Relaxed point defects in Sr3Mg4Si4 (Immm)

Each is one defect in a periodic cell, named by the atoms that it adds and removes. Nearby atoms may have rearranged, and its site needn't be the most stable one. Unless it was free, the lattice is the bulk crystal's, which may come from another functional.

One interstitial Be atom (BeMg24Si24Sr18), relaxed in r2SCAN with the lattice free:
67
Lattice="0 -14.8772 0.0024 -6.9909 11.1568 7.6506 -6.991 -11.1567 -7.6506" pbc="T T T"
Sr -7.003 -22.294 -5.849
Sr -7.003 -14.899 -5.838
Mg -9.337 -20.082 -5.048
Mg -4.67 -20.082 -5.048
Mg -9.325 -17.097 -5.029
Mg -4.682 -17.097 -5.029
Mg -9.326 -12.673 -5.011
Mg -4.68 -12.673 -5.011
Mg -9.338 -9.663 -5.031
Mg -4.668 -9.663 -5.031
Si -7.003 -18.596 -4.339
Si -7.003 -11.162 -4.297
Si -9.354 -7.416 -3.354
Si -4.652 -7.416 -3.354
Si -9.342 -14.901 -3.33
Si -4.664 -14.901 -3.33
Mg -7.003 -13.446 -2.654
Mg -7.003 -8.875 -2.674
Mg -7.003 -16.377 -2.58
Mg -7.003 -5.937 -2.595
Sr -9.336 -11.165 -1.807
Sr -4.67 -11.165 -1.807
Sr -9.334 -3.715 -1.823
Sr -4.673 -3.715 -1.823
Si -7.003 -13.164 0.005
Si -11.663 -12.417 0.003
Si -2.344 -12.417 0.003
Be -7.003 -11.16 -0.006
Si -11.663 -9.902 -0.014
Si -2.344 -9.902 -0.014
Si -7.003 -9.155 -0.016
Sr -9.428 -7.313 -0.016
Sr -4.578 -7.313 -0.016
Si -11.68 -4.964 -0.014
Si -7.003 -4.957 -0.01
Si -2.326 -4.964 -0.014
Si -11.68 -2.478 0.001
Si -7.003 -2.485 -0.003
Si -2.326 -2.478 0.001
Sr -9.428 -0.129 0.002
Sr -4.578 -0.129 0.002
Sr -0.012 0 0.003
Sr -9.336 -11.154 1.796
Sr -4.67 -11.154 1.796
Sr -9.334 -3.727 1.81
Sr -4.673 -3.727 1.81
Mg -7.003 -8.873 2.643
Mg -7.003 -5.942 2.569
Mg -7.003 -1.505 2.581
Mg -7.003 1.433 2.66
Si -9.342 -7.418 3.319
Si -4.664 -7.418 3.319
Si -9.354 -0.026 3.341
Si -4.652 -0.026 3.341
Si -7.003 -3.723 4.328
Si -7.003 3.72 4.283
Mg -9.324 -5.223 5.018
Mg -4.682 -5.223 5.018
Mg -9.337 -2.237 5.037
Mg -4.67 -2.237 5.037
Mg -9.338 2.221 5.017
Mg -4.668 2.221 5.017
Mg -9.326 5.231 4.998
Mg -4.68 5.231 4.998
Sr -7.003 -0.026 5.838
Sr -7.003 7.457 5.824
Sr -7.003 3.714 7.634
